Relaxed structures: F-43m NbRuSb(110) on C2221 Y3TaO7(100)

3 cells of NbRuSb(110) on 1 of Y3TaO7(100), with [1-1-2] along [001]; the film is strained by −1.4% and −1.7% in the plane and +1.7% along its normal. The learned potential PET-MAD placed the film on the substrate, for up to three pairs of terminations. DFT then relaxed up to 6 Å on each side of the interface, with the rest of the substrate held and the rest of the film rigid, and the same atoms of each slab alone.

The interface (33 Nb, 70 O, 33 Ru, 33 Sb, 10 Ta and 30 Y atoms), relaxed in r2SCAN+rVV10:
209
Lattice="7.4245 0 0 0 10.4666 0 0 0 56" pbc="T T F"
O 0.417 5.603 6.683
Y 1.812 3.133 6.892
O 3.75 4.046 6.969
Y 1.044 7.568 7.281
O 2.958 6.765 7.436
O 7.15 3.183 7.683
O 2.068 1.515 8.186
O 5.77 9.064 8.292
Ta 7.237 4.912 8.377
Ta 3.646 5.288 8.376
O 5.526 5.796 8.453
O 1.766 9.24 8.514
O 1.81 4.463 8.629
Y 3.766 0.016 8.788
Y 7.321 0.11 8.839
O 5.46 1.238 8.779
O 0.405 6.81 9.21
O 3.897 3.983 9.991
Y 5.637 7.655 9.956
O 3.588 6.558 10.069
O 7.236 4.234 10.24
Y 1.845 2.888 10.259
Y 5.592 2.62 10.415
Y 1.927 7.981 10.458
O 0.251 1.337 10.703
O 4.019 9.201 10.714
O 7.19 9.177 10.719
O 3.355 1.291 10.808
Y 3.761 5.263 11.98
Ta 0 0 12.224
Ta 3.712 0 12.209
O 5.568 0.704 12.216
O 5.568 3.781 12.216
O 1.856 3.882 12.216
O 5.568 6.585 12.216
O 1.856 6.686 12.216
O 1.856 9.762 12.216
Y 0 5.233 12.411
O 0.308 1.335 13.588
O 7.117 9.132 13.588
O 3.524 1.288 13.74
O 3.9 9.179 13.74
Y 5.622 2.433 13.951
Y 1.802 8.034 13.951
Y 1.91 2.801 14.207
Y 5.515 7.666 14.207
O 7.236 3.945 14.418
O 0.188 6.521 14.418
O 4.02 3.898 14.57
O 3.405 6.568 14.57
Y 3.712 0 15.747
O 5.568 1.351 15.942
O 1.856 1.453 15.942
O 1.856 4.529 15.942
Ta 0 5.233 15.949
Ta 3.712 5.233 15.934
O 5.568 5.938 15.942
O 5.568 9.014 15.942
O 1.856 9.116 15.942
Y 0 0 16.137
O 7.117 3.898 17.314
O 0.308 6.568 17.314
O 3.9 3.945 17.465
O 3.524 6.521 17.465
Y 1.802 2.801 17.677
Y 5.622 7.666 17.677
Y 5.515 2.433 17.933
Y 1.91 8.034 17.933
O 0.188 1.288 18.144
O 7.236 9.179 18.144
O 3.405 1.335 18.295
O 4.02 9.132 18.295
Y 3.712 5.233 19.473
O 1.829 6.615 19.605
O 5.604 6.566 19.643
Ta 3.711 0.006 19.652
O 5.585 0.684 19.661
O 5.476 3.754 19.716
O 1.86 9.734 19.673
Ta 0.016 10.45 19.663
O 1.916 3.807 19.755
Y 0.025 5.178 19.895
O 0.323 1.281 21.105
O 3.953 9.119 21.14
O 7.121 9.161 21.092
O 3.511 1.289 21.167
Y 5.663 2.391 21.389
Y 1.852 7.888 21.378
Y 5.555 7.602 21.658
O 7.239 3.95 21.833
O 3.541 6.336 21.83
O 0.14 6.518 21.833
Y 1.896 2.758 21.898
O 4.277 3.606 22.708
Y 3.627 10.319 23.07
O 1.849 4.765 23.157
O 1.86 9.028 23.167
Y 0.161 10.37 23.194
O 5.62 1.12 23.268
O 1.902 1.247 23.433
Ta 0.002 5.25 23.433
O 5.564 5.998 23.433
Ta 3.647 5.3 23.468
O 5.539 8.879 23.535
O 6.952 3.801 24.45
Y 5.209 2.657 24.688
O 3.505 6.494 24.913
O 0.251 6.551 24.984
O 3.365 3.823 25.129
Y 5.493 7.542 25.154
Nb 0.788 7.021 26.88
Nb 3.19 3.663 27.02
Sb 3.182 9.009 26.974
Sb 0.676 1.77 27.064
Ru 3.161 6.268 27.138
Ru 0.556 9.564 27.101
Nb 5.613 0.052 27.269
Sb 5.679 5.209 27.261
Ru 5.574 2.597 27.351
Nb 1.865 0.038 29.265
Ru 1.854 2.666 29.327
Sb 1.955 5.319 29.284
Ru 6.903 6.145 29.35
Nb 4.369 7.052 29.298
Sb 6.889 8.724 29.308
Ru 4.387 9.648 29.326
Sb 4.302 1.804 29.421
Nb 6.897 3.516 29.353
Nb 5.623 0.033 31.534
Sb 0.688 1.794 31.54
Nb 3.128 3.545 31.523
Sb 5.639 5.299 31.52
Ru 3.145 6.155 31.514
Nb 0.676 7.011 31.512
Sb 3.153 8.792 31.523
Ru 0.655 9.637 31.506
Ru 5.616 2.659 31.551
Nb 1.907 0.045 33.726
Sb 4.403 1.809 33.73
Ru 1.902 2.66 33.729
Nb 6.856 3.534 33.726
Sb 1.928 5.298 33.73
Ru 6.852 6.149 33.729
Nb 4.381 7.023 33.726
Sb 6.878 8.787 33.73
Ru 4.377 9.638 33.729
Nb 5.619 0.045 35.937
Sb 0.691 1.809 35.941
Ru 5.614 2.66 35.94
Nb 3.144 3.534 35.937
Sb 5.641 5.298 35.941
Ru 3.14 6.149 35.94
Nb 0.669 7.023 35.937
Sb 3.166 8.787 35.941
Ru 0.665 9.638 35.94
Nb 1.907 0.045 38.148
Nb 6.856 3.534 38.148
Nb 4.381 7.023 38.148
Sb 4.403 1.809 38.153
Ru 1.902 2.66 38.151
Sb 1.928 5.298 38.153
Ru 6.852 6.149 38.151
Sb 6.878 8.787 38.153
Ru 4.377 9.638 38.151
Nb 5.619 0.045 40.359
Sb 0.691 1.809 40.364
Ru 5.614 2.66 40.363
Nb 3.144 3.534 40.359
Sb 5.641 5.298 40.364
Ru 3.14 6.149 40.363
Nb 0.669 7.023 40.359
Sb 3.166 8.787 40.364
Ru 0.665 9.638 40.363
Nb 1.907 0.045 42.571
Sb 4.403 1.809 42.575
Ru 1.902 2.66 42.574
Nb 6.856 3.534 42.571
Sb 1.928 5.298 42.575
Ru 6.852 6.149 42.574
Nb 4.381 7.023 42.571
Sb 6.878 8.787 42.575
Ru 4.377 9.638 42.574
Nb 5.63 0.052 44.752
Sb 0.698 1.814 44.799
Ru 5.621 2.665 44.757
Nb 3.155 3.541 44.752
Sb 5.648 5.303 44.799
Ru 3.146 6.154 44.757
Nb 0.68 7.029 44.752
Sb 3.173 8.792 44.799
Ru 0.671 9.643 44.757
Sb 4.398 1.807 46.928
Sb 1.924 5.296 46.928
Sb 6.873 8.785 46.928
Nb 1.906 0.043 47.043
Ru 1.94 2.687 46.985
Nb 6.856 3.531 47.043
Ru 6.889 6.176 46.985
Nb 4.381 7.02 47.043
Ru 4.414 9.665 46.985
Ru 5.616 2.66 49.043
Ru 3.141 6.148 49.043
Ru 0.666 9.637 49.043
Nb 5.662 0.078 49.054
Nb 3.187 3.567 49.054
Nb 0.712 7.056 49.054
Sb 0.779 1.876 49.348
Sb 5.728 5.365 49.348
Sb 3.253 8.854 49.348

The strained slab of F-43m NbRuSb(110) alone (33 Nb, 33 Ru and 33 Sb atoms), relaxed in r2SCAN+rVV10:
99
Lattice="7.4245 0 0 0 10.4666 0 0 0 35.84" pbc="T T F"
Sb 0.796 1.892 6.655
Sb 5.745 5.381 6.655
Sb 3.27 8.87 6.655
Nb 5.628 0.052 7.042
Ru 5.592 2.652 7.039
Nb 3.153 3.541 7.042
Ru 3.117 6.141 7.039
Nb 0.678 7.029 7.042
Ru 0.642 9.63 7.039
Nb 1.833 0.007 9.021
Nb 6.782 3.496 9.021
Nb 4.307 6.985 9.021
Sb 4.341 1.775 9.146
Ru 1.889 2.665 9.066
Sb 1.866 5.264 9.146
Ru 6.839 6.154 9.066
Sb 6.816 8.753 9.146
Ru 4.364 9.643 9.066
Nb 5.584 0.031 11.308
Sb 0.658 1.8 11.274
Ru 5.578 2.649 11.303
Nb 3.109 3.52 11.308
Sb 5.607 5.289 11.274
Ru 3.103 6.138 11.303
Nb 0.634 7.009 11.308
Sb 3.133 8.777 11.274
Ru 0.629 9.627 11.303
Nb 1.873 0.034 13.494
Sb 4.37 1.797 13.498
Ru 1.869 2.648 13.497
Nb 6.823 3.522 13.494
Sb 1.895 5.286 13.498
Ru 6.818 6.137 13.497
Nb 4.348 7.011 13.494
Sb 6.845 8.775 13.498
Ru 4.344 9.626 13.497
Nb 5.585 0.034 15.705
Sb 0.657 1.797 15.71
Ru 5.581 2.648 15.709
Nb 3.111 3.522 15.705
Sb 5.607 5.286 15.71
Ru 3.106 6.137 15.709
Nb 0.636 7.011 15.705
Sb 3.132 8.775 15.71
Ru 0.631 9.626 15.709
Nb 1.873 0.034 17.917
Sb 4.37 1.797 17.921
Ru 1.869 2.648 17.92
Nb 6.823 3.522 17.917
Sb 1.895 5.286 17.921
Ru 6.818 6.137 17.92
Nb 4.348 7.011 17.917
Sb 6.845 8.775 17.921
Ru 4.344 9.626 17.92
Nb 5.585 0.034 20.128
Sb 0.657 1.797 20.132
Ru 5.581 2.648 20.131
Nb 3.111 3.522 20.128
Sb 5.607 5.286 20.132
Ru 3.106 6.137 20.131
Nb 0.636 7.011 20.128
Sb 3.132 8.775 20.132
Ru 0.631 9.626 20.131
Nb 1.873 0.034 22.339
Sb 4.37 1.797 22.343
Ru 1.869 2.648 22.342
Nb 6.823 3.522 22.339
Sb 1.895 5.286 22.343
Ru 6.818 6.137 22.342
Nb 4.348 7.011 22.339
Sb 6.845 8.775 22.343
Ru 4.344 9.626 22.342
Nb 5.596 0.04 24.52
Ru 5.588 2.653 24.526
Nb 3.121 3.529 24.52
Ru 3.113 6.142 24.526
Nb 0.646 7.018 24.52
Ru 0.638 9.631 24.526
Sb 0.665 1.803 24.568
Sb 5.614 5.292 24.568
Sb 3.139 8.78 24.568
Sb 4.365 1.795 26.697
Sb 1.89 5.284 26.697
Sb 6.84 8.773 26.697
Nb 1.873 0.031 26.812
Ru 1.906 2.675 26.754
Nb 6.822 3.52 26.812
Ru 6.856 6.164 26.754
Nb 4.348 7.009 26.812
Ru 4.381 9.653 26.754
Nb 5.629 0.066 28.822
Ru 5.582 2.648 28.811
Nb 3.154 3.555 28.822
Ru 3.107 6.137 28.811
Nb 0.679 7.044 28.822
Ru 0.632 9.626 28.811
Sb 0.745 1.864 29.116
Sb 5.695 5.353 29.116
Sb 3.22 8.842 29.116

The interface (33 Nb, 70 O, 33 Ru, 33 Sb, 10 Ta and 30 Y atoms), relaxed in r2SCAN+rVV10:
209
Lattice="7.4245 0 0 0 10.4666 0 0 0 57.6" pbc="T T F"
O 3.774 9.032 7.286
Y 2.032 7.79 7.529
Y 5.387 7.5 7.643
O 0.135 6.504 7.713
O 3.511 6.337 7.781
O 4.539 3.683 8.291
O 1.843 4.64 9.185
Ta 3.817 4.973 9.23
O 5.846 8.801 9.159
Y 3.717 10.335 9.206
O 1.893 1.14 9.298
O 5.585 5.987 9.345
O 1.731 8.833 9.301
Ta 0.07 5.366 9.385
O 5.502 1.006 9.585
Y 7.42 10.43 9.709
O 7.055 3.767 10.269
Y 1.805 2.714 10.816
O 3.789 3.909 10.894
O 0.275 6.437 10.864
O 3.564 6.517 10.864
Y 5.551 7.633 11.075
Y 5.457 2.421 11.217
Y 1.97 7.976 11.347
O 3.978 9.224 11.494
O 0.203 1.313 11.554
O 7.219 9.139 11.567
O 3.346 1.372 11.763
Y 3.68 5.197 12.819
Ta 3.712 0 13.036
O 5.568 0.704 13.043
O 5.568 3.781 13.043
O 1.856 3.882 13.043
O 5.568 6.585 13.043
O 1.856 6.686 13.043
O 1.856 9.762 13.043
Ta 0 0 13.051
Y 0 5.233 13.238
O 0.308 1.335 14.416
O 7.117 9.132 14.416
O 3.524 1.288 14.567
O 3.9 9.179 14.567
Y 5.622 2.433 14.778
Y 1.802 8.034 14.778
Y 1.91 2.801 15.034
Y 5.515 7.666 15.034
O 7.236 3.945 15.245
O 0.188 6.521 15.245
O 4.02 3.898 15.397
O 3.405 6.568 15.397
Y 3.712 0 16.574
O 5.568 1.351 16.769
O 1.856 1.453 16.769
O 1.856 4.529 16.769
Ta 0 5.233 16.776
Ta 3.712 5.233 16.761
O 5.568 5.938 16.769
O 5.568 9.014 16.769
O 1.856 9.116 16.769
Y 0 0 16.964
O 7.117 3.898 18.141
O 0.308 6.568 18.141
O 3.9 3.945 18.293
O 3.524 6.521 18.293
Y 1.802 2.801 18.504
Y 5.622 7.666 18.504
Y 5.515 2.433 18.76
Y 1.91 8.034 18.76
O 0.188 1.288 18.971
O 7.236 9.179 18.971
O 3.405 1.335 19.122
O 4.02 9.132 19.122
Y 3.712 5.233 20.3
O 1.831 6.648 20.449
Ta 0.012 0.019 20.492
O 5.577 0.672 20.5
O 5.586 6.571 20.475
O 1.853 9.734 20.49
Ta 3.706 10.462 20.488
O 1.897 3.835 20.586
O 5.515 3.772 20.558
Y 0.025 5.167 20.731
O 0.348 1.32 21.857
O 7.166 9.158 21.946
O 3.511 1.283 21.999
O 3.935 9.13 21.983
Y 1.761 7.977 22.169
Y 5.616 2.364 22.291
Y 5.59 7.648 22.426
O 3.388 6.383 22.644
Y 1.913 2.718 22.72
O 0.163 6.414 22.651
O 7.249 3.846 22.782
O 4.034 3.684 23.294
O 5.674 1.095 24.005
Y 3.767 10.459 23.986
Ta 3.608 5.3 24.118
O 5.494 5.886 24.085
O 1.99 8.893 24.142
Y 0.086 10.458 24.221
O 1.887 1.22 24.252
Ta 7.344 5.077 24.294
O 5.542 8.88 24.298
O 1.816 4.601 24.352
O 0.193 6.69 25.348
O 6.664 3.999 25.728
O 3.549 6.403 25.793
Y 5.566 7.434 25.77
Y 1.787 7.966 26.048
O 0.593 9.858 26.424
Nb 6.489 3.573 27.702
Sb 3.971 1.703 27.891
Nb 1.43 0.017 28.042
Ru 1.372 2.585 28.118
Sb 1.44 5.244 28.11
Ru 3.729 9.37 28.07
Nb 3.804 6.795 28.189
Ru 6.334 6.023 28.301
Sb 6.188 8.665 28.375
Sb 0.09 1.751 30.24
Nb 2.582 3.377 30.21
Nb 5.035 0 30.286
Ru 5.024 2.518 30.278
Nb 0.134 6.904 30.347
Sb 2.596 8.688 30.315
Ru 0.133 9.585 30.319
Sb 5.077 5.104 30.363
Ru 2.611 6.053 30.356
Sb 3.835 1.724 32.506
Ru 1.334 2.545 32.479
Nb 6.303 3.412 32.486
Sb 1.382 5.168 32.522
Ru 6.312 6.051 32.513
Nb 3.835 6.925 32.512
Sb 6.321 8.697 32.507
Ru 3.828 9.556 32.501
Nb 1.354 10.422 32.493
Sb 0.141 1.708 34.708
Ru 5.064 2.559 34.707
Nb 2.594 3.433 34.703
Sb 5.091 5.196 34.708
Ru 2.59 6.047 34.707
Nb 0.119 6.922 34.703
Sb 2.616 8.685 34.708
Ru 0.115 9.536 34.707
Nb 5.069 10.411 34.703
Sb 3.853 1.708 36.919
Ru 1.352 2.559 36.918
Nb 6.306 3.433 36.915
Sb 1.378 5.196 36.919
Ru 6.302 6.047 36.918
Nb 3.832 6.922 36.915
Sb 6.328 8.685 36.919
Ru 3.827 9.536 36.918
Nb 1.357 10.411 36.915
Sb 0.141 1.708 39.13
Ru 5.064 2.559 39.129
Nb 2.594 3.433 39.126
Sb 5.091 5.196 39.13
Ru 2.59 6.047 39.129
Nb 0.119 6.922 39.126
Sb 2.616 8.685 39.13
Ru 0.115 9.536 39.129
Nb 5.069 10.411 39.126
Sb 3.853 1.708 41.341
Ru 1.352 2.559 41.34
Nb 6.306 3.433 41.337
Sb 1.378 5.196 41.341
Ru 6.302 6.047 41.34
Nb 3.832 6.922 41.337
Sb 6.328 8.685 41.341
Ru 3.827 9.536 41.34
Nb 1.357 10.411 41.337
Nb 2.594 3.433 43.548
Nb 0.119 6.922 43.548
Nb 5.069 10.411 43.548
Sb 0.141 1.708 43.553
Ru 5.064 2.559 43.552
Sb 5.091 5.196 43.553
Ru 2.59 6.047 43.552
Sb 2.616 8.685 43.553
Ru 0.115 9.536 43.552
Ru 1.359 2.563 45.735
Nb 6.317 3.439 45.729
Ru 6.309 6.052 45.735
Nb 3.842 6.928 45.729
Ru 3.834 9.541 45.735
Nb 1.367 10.417 45.729
Sb 3.86 1.713 45.777
Sb 1.385 5.202 45.777
Sb 6.335 8.691 45.777
Sb 0.136 1.706 47.906
Sb 5.086 5.195 47.906
Sb 2.611 8.684 47.906
Ru 5.102 2.586 47.963
Nb 2.594 3.43 48.021
Ru 2.627 6.075 47.963
Nb 0.119 6.919 48.021
Ru 0.152 9.563 47.963
Nb 5.069 10.408 48.021
Ru 1.353 2.558 50.02
Nb 6.349 3.465 50.031
Ru 6.303 6.047 50.02
Nb 3.875 6.954 50.031
Ru 3.828 9.536 50.02
Nb 1.4 10.443 50.031
Sb 3.941 1.775 50.326
Sb 1.466 5.263 50.326
Sb 6.416 8.752 50.326
